Relaxed structures from a DFT study of the aqueous equilibrium CH2N4 ⇌ CHN4⁻ + H⁺; ligand, in any protonation state: tetrazolate

They can include metastable forms and fragments. Learned potentials proposed many of the starting structures.

A dissolved species (1 C, 2 H and 4 N atoms, singlet), relaxed in B3LYP-D4 in a continuum of water:
7
pbc="F F F"
C 0.57 -0.279 -0.485
N 0.329 -1.307 0.31
N -0.636 -0.9 1.165
N -0.984 0.32 0.921
N -0.238 0.725 -0.111
H 1.287 -0.227 -1.303
H -0.328 1.668 -0.496

A dissolved species (1 C, 2 H and 4 N atoms, singlet), relaxed in B3LYP-D4 in a continuum of water:
7
pbc="F F F"
C -0.452 -0.259 0.9
N -0.749 -0.541 -0.364
N 0.214 0.087 -1.013
N 1.062 0.723 -0.236
N 0.655 0.514 0.993
H -1.03 -0.609 1.753
H 0.3 0.086 -2.034

A dissolved species with 12 outer waters (1 C, 26 H, 4 N and 12 O atoms, singlet), relaxed in B3LYP-D4 in a continuum of water:
43
pbc="F F F"
C -0.472 -0.715 -3.005
N 0.222 -1.653 -2.373
N 0.108 -1.379 -1.065
N -0.617 -0.325 -0.884
N -0.993 0.106 -2.085
H -0.604 -0.614 -4.08
H -1.558 1.028 -2.184
O 1.096 2.521 0.793
H 0.291 2.068 1.157
H 1.327 3.193 1.453
O 0.365 -0.255 3.557
H 0.324 -1.234 3.45
H 1.217 -0.015 3.122
O 0.546 -2.998 3.03
H 1.084 -2.809 2.219
H -0.26 -3.425 2.702
O 2.618 0.304 1.967
H 2.475 -0.539 1.478
H 2.197 1.003 1.428
O -3.633 1.783 1.927
H -3.642 2.514 2.564
H -2.682 1.509 1.86
O -4.353 2.637 -0.564
H -5.085 2.071 -0.852
H -4.121 2.32 0.347
O 3.591 -3.812 -0.684
H 4.43 -3.392 -0.924
H 3.055 -3.81 -1.517
O -1.044 1.028 1.604
H -0.969 0.48 0.791
H -0.621 0.498 2.33
O -0.112 3.923 -1.278
H 0.545 4.058 -1.977
H 0.365 3.425 -0.569
O 1.993 -2.181 0.862
H 2.623 -2.761 0.368
H 1.295 -1.957 0.2
O 1.948 -3.814 -2.887
H 2.402 -3.676 -3.732
H 1.328 -3.047 -2.798
O -2.206 2.424 -2.243
H -1.497 3.014 -1.881
H -2.977 2.505 -1.625

A dissolved species with 12 outer waters (1 C, 26 H, 4 N and 12 O atoms, singlet), relaxed in B3LYP-D4 in a continuum of water:
43
pbc="F F F"
C 2.131 -0.071 -2.449
N 1.881 -1.219 -1.833
N 0.759 -1.021 -1.123
N 0.332 0.187 -1.28
N 1.174 0.8 -2.108
H 2.964 0.144 -3.115
H 1.012 1.842 -2.356
O -2.112 3.321 -2.398
H -2.542 2.918 -3.167
H -2.196 2.652 -1.674
O 0.083 -2.559 1.119
H 0.507 -3.438 0.958
H 0.238 -2.057 0.282
O 0.65 3.347 -2.53
H 0.894 3.737 -1.651
H -0.338 3.381 -2.554
O 0.245 1.328 3.482
H -0.522 1.045 4.002
H 0.695 0.486 3.216
O -3.797 -0.218 0.711
H -4.358 -0.612 0.026
H -3.329 -0.984 1.132
O 1.576 -0.956 2.762
H 1.044 -1.588 2.214
H 1.839 -1.46 3.547
O -1.986 1.547 -0.326
H -1.229 0.995 -0.625
H -2.658 0.912 0.027
O 1.431 -4.873 0.524
H 1.986 -4.534 -0.224
H 0.867 -5.556 0.13
O -2.491 -2.273 1.961
H -1.57 -2.438 1.633
H -2.953 -3.119 1.857
O 2.992 -3.781 -1.458
H 2.639 -2.878 -1.662
H 2.953 -4.262 -2.299
O 1.321 4.216 -0.027
H 0.634 3.813 0.57
H 1.255 5.172 0.118
O -0.598 3.078 1.509
H -1.146 2.537 0.892
H -0.278 2.44 2.19

A dissolved species with 12 outer waters (1 C, 26 H, 4 N and 12 O atoms, singlet), relaxed in B3LYP-D4 in a continuum of water:
43
pbc="F F F"
C 0.049 -2.886 -0.721
N 0.729 -3.298 0.34
N 1.236 -2.192 0.908
N 0.894 -1.143 0.237
N 0.155 -1.554 -0.789
H -0.502 -3.506 -1.425
H -0.293 -0.834 -1.444
O 2.668 3.064 -0.941
H 3.117 3.799 -0.496
H 2.255 2.535 -0.212
O 0.138 1.784 -4.153
H -0.448 2.083 -4.865
H 0.222 2.561 -3.54
O 2.161 1.192 3.519
H 3.012 1.607 3.726
H 2.353 0.221 3.477
O -3.028 -1.23 0.914
H -3.103 -1.298 -0.071
H -2.14 -1.555 1.125
O 2.629 -1.517 3.291
H 2.264 -2.03 4.029
H 2.152 -1.846 2.492
O -1.088 2.296 -0.239
H -0.284 2.1 0.295
H -1.857 2.073 0.342
O -3.312 -1.183 -1.813
H -3.183 -2.021 -2.282
H -2.538 -0.624 -2.064
O 1.322 1.589 0.929
H 1.246 0.645 0.662
H 1.621 1.549 1.871
O -3.219 1.485 1.284
H -3.134 1.681 2.229
H -3.147 0.499 1.216
O 0.319 3.736 -2.251
H -0.32 3.382 -1.599
H 1.194 3.571 -1.824
O -1.074 0.361 -2.155
H -0.672 0.779 -2.957
H -1.106 1.084 -1.471
O 1.198 -5.901 1.37
H 0.504 -6.063 2.027
H 1.009 -4.995 1.026

A dissolved species with 12 outer waters (1 C, 26 H, 4 N and 12 O atoms, singlet), relaxed in B3LYP-D4 in a continuum of water:
43
pbc="F F F"
C -2.363 -3.469 0.913
N -1.724 -4.608 0.65
N -0.546 -4.184 0.234
N -0.437 -2.881 0.23
N -1.581 -2.4 0.659
H -3.384 -3.41 1.285
H 0.274 -4.809 -0.057
O -3.099 1.923 2.032
H -2.798 2.24 2.898
H -3.174 2.738 1.471
O -1.211 0.386 0.81
H -1.484 -0.563 0.834
H -1.908 0.905 1.286
O 1.619 0.467 -2.259
H 1.759 -0.276 -1.628
H 0.658 0.669 -2.178
O 3.554 -3.672 -0.077
H 3.06 -2.813 -0.064
H 3.968 -3.741 0.797
O 1.637 -5.573 -0.426
H 1.668 -5.843 -1.357
H 2.37 -4.908 -0.318
O -1.382 3.876 -1.507
H -1.274 2.908 -1.657
H -0.509 4.173 -1.153
O 1.059 4.641 -0.461
H 1.553 5.24 -1.04
H 1.596 3.804 -0.437
O -3.324 4.073 0.372
H -2.593 4.038 -0.304
H -3.217 4.927 0.817
O 2.468 2.323 -0.354
H 2.228 1.743 -1.116
H 2.14 1.814 0.42
O -1.042 1.129 -1.781
H -1.734 0.673 -2.283
H -1.152 0.829 -0.838
O 1.388 0.61 1.559
H 1.496 0.591 2.521
H 0.41 0.56 1.388
O 1.977 -1.439 -0.226
H 1.925 -0.764 0.489
H 1.126 -1.928 -0.142

A dissolved species with 12 outer waters (1 C, 26 H, 4 N and 12 O atoms, singlet), relaxed in B3LYP-D4 in a continuum of water:
43
pbc="F F F"
C 0.095 -1.687 2.966
N -0.268 -1.982 1.72
N 0.61 -1.319 0.989
N 1.466 -0.648 1.71
N 1.163 -0.865 2.972
H -0.405 -2.059 3.858
H 0.603 -1.294 -0.109
O 3.573 1.199 0.921
H 3.78 1.619 1.79
H 2.868 0.549 1.129
O -2.43 -3.205 0.296
H -1.724 -2.816 0.863
H -3.262 -2.939 0.716
O 0.33 1.543 -1.558
H -0.147 1.884 -2.35
H 1.136 2.099 -1.412
O -2.009 -1.97 -2.13
H -2.224 -2.409 -1.27
H -2.478 -1.102 -2.108
O -1.433 2.159 -3.6
H -2.107 1.593 -3.155
H -1.237 1.708 -4.435
O -3.092 0.574 -2.029
H -4.05 0.709 -1.987
H -2.733 0.863 -1.15
O -2.756 -3.439 -4.337
H -3.696 -3.645 -4.233
H -2.522 -2.921 -3.529
O -1.742 1.348 0.207
H -1.591 0.597 0.8
H -0.91 1.434 -0.323
O 0.558 -1.156 -1.611
H -0.347 -1.47 -1.866
H 0.52 -0.167 -1.692
O 2.625 2.901 -0.973
H 2.983 2.324 -0.247
H 2.448 3.756 -0.553
O 4.107 2.271 3.419
H 3.678 3.133 3.537
H 3.598 1.651 4
O 2.738 0.421 4.914
H 2.145 0.808 5.575
H 2.142 -0.048 4.276

A dissolved species with 12 outer waters (1 C, 26 H, 4 N and 12 O atoms, singlet), relaxed in B3LYP-D4 in a continuum of water:
43
pbc="F F F"
C 0.433 -2.874 0.344
N -0.697 -2.719 -0.342
N -1.087 -1.502 -0.007
N -0.269 -0.922 0.829
N 0.708 -1.772 1.067
H 1.05 -3.77 0.322
H -1.999 -1.028 -0.403
O 2.713 -1.421 3.007
H 2.297 -1.641 3.854
H 1.997 -1.536 2.332
O 3.58 1.205 2.928
H 3.282 0.265 2.969
H 3.842 1.344 1.986
O 0.495 0.339 -2.702
H 1.015 0.891 -2.068
H 0.51 -0.555 -2.329
O 0.012 1.924 1.074
H 0.439 2.184 1.931
H -0.154 0.958 1.121
O -4.28 -2.375 -2.558
H -5.107 -2.735 -2.204
H -3.61 -3.095 -2.434
O -2.031 1.504 -2.497
H -1.139 1.094 -2.595
H -1.915 2.205 -1.812
O -1.705 3.378 -0.47
H -2.543 3.527 -0.006
H -1.139 2.883 0.172
O 1.345 2.68 3.308
H 0.952 2.401 4.149
H 2.179 2.142 3.218
O 4.254 1.632 0.271
H 3.395 1.746 -0.206
H 4.663 0.85 -0.127
O 1.81 2.016 -0.94
H 1.785 2.902 -1.332
H 1.16 2.043 -0.186
O -2.267 -4.209 -2.199
H -1.694 -3.761 -1.533
H -2.548 -5.035 -1.776
O -3.223 -0.395 -0.988
H -3.652 -1.073 -1.57
H -2.86 0.305 -1.596

A dissolved species (1 C, 1 H and 4 N atoms, charge -1, singlet), relaxed in B3LYP-D4 in a continuum of water:
6
pbc="F F F"
C -0.603 0.367 -0.228
N 0.534 0.277 -0.929
N 1.348 -0.464 -0.161
N 0.724 -0.8 0.946
N -0.516 -0.289 0.936
H -1.488 0.908 -0.563

A dissolved species with 12 outer waters (1 C, 25 H, 4 N and 12 O atoms, charge -1, singlet), relaxed in B3LYP-D4 in a continuum of water:
42
pbc="F F F"
C -1.51 1.095 -1.817
N -0.319 0.502 -1.926
N -0.324 -0.468 -1.007
N -1.464 -0.463 -0.375
N -2.239 0.514 -0.857
H -1.842 1.938 -2.422
O 2.886 2.9 -0.832
H 3.83 3.111 -0.767
H 2.693 2.335 -0.036
O 0.068 1.267 2.857
H -0.814 1.439 2.459
H 0.15 0.286 2.911
O -4.998 0.235 -0.408
H -4.035 0.411 -0.565
H -5.283 0.936 0.197
O -2.192 -1.772 1.943
H -2.495 -1.055 2.521
H -1.925 -1.313 1.098
O 0.486 -1.518 2.854
H 1.029 -1.559 2.035
H -0.419 -1.763 2.565
O 2.363 1.291 1.277
H 2.289 0.36 0.958
H 1.536 1.424 1.795
O 1.895 -1.305 0.451
H 2.587 -1.767 -0.081
H 1.148 -1.113 -0.17
O 3.761 -0.87 -3.291
H 3.185 -0.068 -3.155
H 4.626 -0.519 -3.551
O 3.861 -2.458 -1.081
H 3.638 -3.353 -1.379
H 3.844 -1.901 -1.902
O 2.154 1.273 -2.96
H 1.253 0.983 -2.659
H 2.471 1.861 -2.235
O -4.831 -2.251 0.901
H -4.937 -1.384 0.448
H -3.934 -2.199 1.289
O -2.459 1.907 1.763
H -3.189 1.53 2.276
H -2.545 1.501 0.879

A dissolved species with 12 outer waters (1 C, 25 H, 4 N and 12 O atoms, charge -1, singlet), relaxed in B3LYP-D4 in a continuum of water:
42
pbc="F F F"
C 0.934 2.591 -1.353
N 0.666 1.477 -2.04
N 0.807 0.482 -1.161
N 1.146 0.971 0.002
N 1.234 2.3 -0.083
H 0.912 3.597 -1.769
O -1.692 -1.135 1.81
H -0.709 -1.159 1.885
H -1.893 -1.604 0.963
O 0.461 -2.25 -1.534
H 0.999 -2.678 -0.828
H 0.604 -1.274 -1.407
O 1.811 -3.244 0.687
H 2.775 -3.286 0.607
H 1.632 -2.444 1.242
O -2.111 -2.515 -0.536
H -1.193 -2.466 -0.898
H -2.66 -2.111 -1.245
O 1.178 0.204 4.468
H 2.05 0.515 4.756
H 0.678 1.029 4.221
O -0.212 2.404 3.678
H 0.461 2.932 3.187
H -0.847 2.106 2.983
O -0.041 0.7 -4.586
H 0.241 1.04 -3.69
H 0.765 0.707 -5.124
O -0.931 -1.844 -3.986
H -0.578 -0.953 -4.232
H -0.399 -2.116 -3.21
O 1.675 3.793 2.186
H 1.573 3.269 1.34
H 2.577 3.612 2.489
O -1.98 1.557 1.698
H -1.907 0.565 1.683
H -1.611 1.846 0.849
O -3.344 -1.367 -2.787
H -4.013 -1.93 -3.204
H -2.509 -1.539 -3.296
O 1.074 -0.973 1.989
H 1.206 -0.592 2.891
H 1.173 -0.216 1.354

A dissolved species with 12 outer waters (1 C, 25 H, 4 N and 12 O atoms, charge -1, singlet), relaxed in B3LYP-D4 in a continuum of water:
42
pbc="F F F"
C -1.101 2.103 -0.448
N -1.22 1.239 -1.459
N -1.683 0.113 -0.908
N -1.837 0.288 0.375
N -1.479 1.534 0.703
H -0.743 3.127 -0.544
O 0.86 -1.671 -3.403
H 0.595 -0.751 -3.632
H 1.211 -1.603 -2.49
O 0.262 1.709 3.045
H 1.165 1.757 2.65
H -0.347 1.712 2.277
O 1.488 -1.445 -0.587
H 0.812 -2.137 -0.354
H 1 -0.608 -0.542
O -1.717 -1.94 1.987
H -2.571 -2.21 2.356
H -1.893 -1.116 1.453
O 2.803 1.585 1.923
H 3.519 1.88 2.506
H 2.844 0.594 1.941
O -0.403 -3.336 -0.036
H -0.91 -2.94 0.709
H -0.932 -3.115 -0.839
O -1.672 -2.334 -2.312
H -1.779 -1.471 -1.839
H -0.834 -2.209 -2.811
O 2.262 2.534 -3.979
H 1.457 1.965 -3.975
H 2.955 1.973 -4.357
O 2.644 -1.146 1.964
H 2.301 -1.309 1.057
H 1.845 -1.195 2.543
O 0.389 -1.028 3.58
H -0.373 -1.403 3.084
H 0.293 -0.052 3.466
O -0.002 0.945 -3.893
H -0.511 1.119 -3.049
H -0.64 1.054 -4.615
O -3.065 2.72 2.783
H -2.513 2.739 3.579
H -2.481 2.329 2.093
